Relaxed structures: GaAs0.0625P0.8125Sb0.125/In0.5Al0.5P on GaAs(001)

Each layer is strained to the substrate's lattice, and an alloy is one quasirandom cell.

Bulk GaAs0.0625P0.8125Sb0.125, strained in its (001) plane (1 As, 16 Ga, 13 P and 2 Sb atoms), relaxed in r2SCAN+rVV10:
32
Lattice="7.9917 0 0 0 7.9917 0 0 0 10.8463" pbc="T T T"
Ga 4.041 0.003 0.647
Ga 7.95 7.974 0.613
Ga 4.019 3.997 0.705
Ga 7.966 4.019 0.675
P 1.973 4.016 1.998
P 6.015 4.013 1.994
As 1.976 7.974 2
P 6.018 7.97 1.996
Ga 6.11 2.018 3.248
Ga 1.858 2.045 3.317
Ga 1.991 5.949 3.417
Ga 6.003 5.962 3.354
Sb 4.014 2.015 4.727
P 7.949 2.029 4.718
P 4.027 5.948 4.72
P 7.962 5.968 4.72
Ga 7.87 7.99 5.991
Ga 7.972 4.008 6.114
Ga 4.143 7.841 6.099
Ga 4.003 4.115 6.224
P 1.976 4.027 7.501
P 6.01 4.021 7.496
Sb 1.986 7.978 7.483
P 6.027 7.967 7.491
Ga 5.995 2.014 8.808
Ga 6.019 5.981 8.839
Ga 2.002 2.129 8.917
Ga 1.98 5.878 8.954
P 4.023 2.029 10.193
P 7.968 2.029 10.188
P 4.024 5.968 10.197
P 7.966 5.967 10.194

A superlattice of the two layers (12 Al, 2 As, 24 Ga, 12 In, 43 P and 3 Sb atoms), relaxed in r2SCAN:
96
Lattice="7.9917 0 0 0 7.9917 0 0 0 33.3177" pbc="T T T"
Ga 7.986 4.05 0.636
Ga 7.93 7.937 0.62
Ga 3.999 4.012 0.72
Ga 4.053 7.978 0.688
P 1.96 4.041 2.005
P 6.028 4.021 1.973
As 1.964 7.947 2.004
P 6.024 7.961 2.03
Ga 6.118 2.031 3.245
Ga 1.845 2.044 3.298
Ga 1.984 5.949 3.443
Ga 6.006 5.948 3.366
Sb 4.007 2.019 4.71
P 7.951 2.031 4.72
P 4.029 5.942 4.729
P 7.959 5.964 4.738
Ga 7.871 7.991 5.997
Ga 7.975 4.004 6.123
Ga 4.147 7.845 6.093
Ga 4.002 4.108 6.228
P 1.977 4.025 7.507
P 6.01 4.017 7.498
Sb 1.99 7.977 7.484
P 6.028 7.969 7.489
Ga 5.996 2.011 8.807
Ga 6.022 5.981 8.839
Ga 2.001 2.128 8.921
Ga 1.981 5.876 8.959
P 4.028 2.026 10.187
P 7.964 2.03 10.191
P 4.029 5.97 10.196
P 7.965 5.963 10.203
Ga 4.041 0.006 11.493
Ga 4.034 3.994 11.539
Ga 7.957 4.014 11.537
Ga 7.953 7.977 11.461
P 1.994 4.008 12.819
As 1.979 7.986 12.847
P 6.02 7.977 12.837
P 6 4.011 12.868
Ga 6.097 2 14.12
Ga 1.896 2.063 14.172
Ga 2.004 5.937 14.224
Ga 5.991 5.989 14.206
P 7.969 2.095 15.544
P 7.987 5.907 15.509
Sb 4.02 1.99 15.644
P 4.003 5.989 15.575
Al 7.965 4.027 16.938
In 7.978 7.975 16.973
Al 4.022 4.159 17.063
Al 4.01 7.816 17.077
P 1.971 4.032 18.254
P 6.023 4.121 18.356
P 2.084 7.96 18.398
P 5.91 7.868 18.471
In 2.041 2.043 19.829
In 5.956 2.033 19.828
In 1.993 5.951 19.901
Al 5.992 5.959 19.859
P 0.002 1.996 21.308
P 4.114 5.875 21.31
P 7.868 5.989 21.263
P 3.999 2.105 21.425
Al 4.03 4.025 22.787
In 7.95 4.009 22.816
In 4.031 7.953 22.785
In 7.95 7.972 22.814
P 2.111 4.106 24.163
P 5.87 3.991 24.281
P 2.003 7.889 24.283
P 5.982 0.005 24.4
In 2.04 2.036 25.642
Al 5.954 2.033 25.646
Al 2.033 5.959 25.623
Al 5.958 5.96 25.631
P 7.99 5.87 26.876
P 7.882 2.114 26.996
P 3.996 5.989 27.004
P 4.111 2 27.122
In 7.947 7.952 28.336
Al 4.022 4.026 28.376
Al 7.958 4.031 28.366
Al 4.031 7.959 28.374
P 1.995 3.994 29.62
P 2.089 0.006 29.687
P 5.988 4.114 29.731
P 5.892 7.882 29.827
In 2.011 2.014 31.201
In 5.978 2.03 31.196
In 2.03 5.982 31.184
Al 5.962 5.969 31.213
P 7.9 5.988 32.572
P 7.987 2.002 32.719
P 4.087 5.976 32.676
P 3.997 2.014 32.757
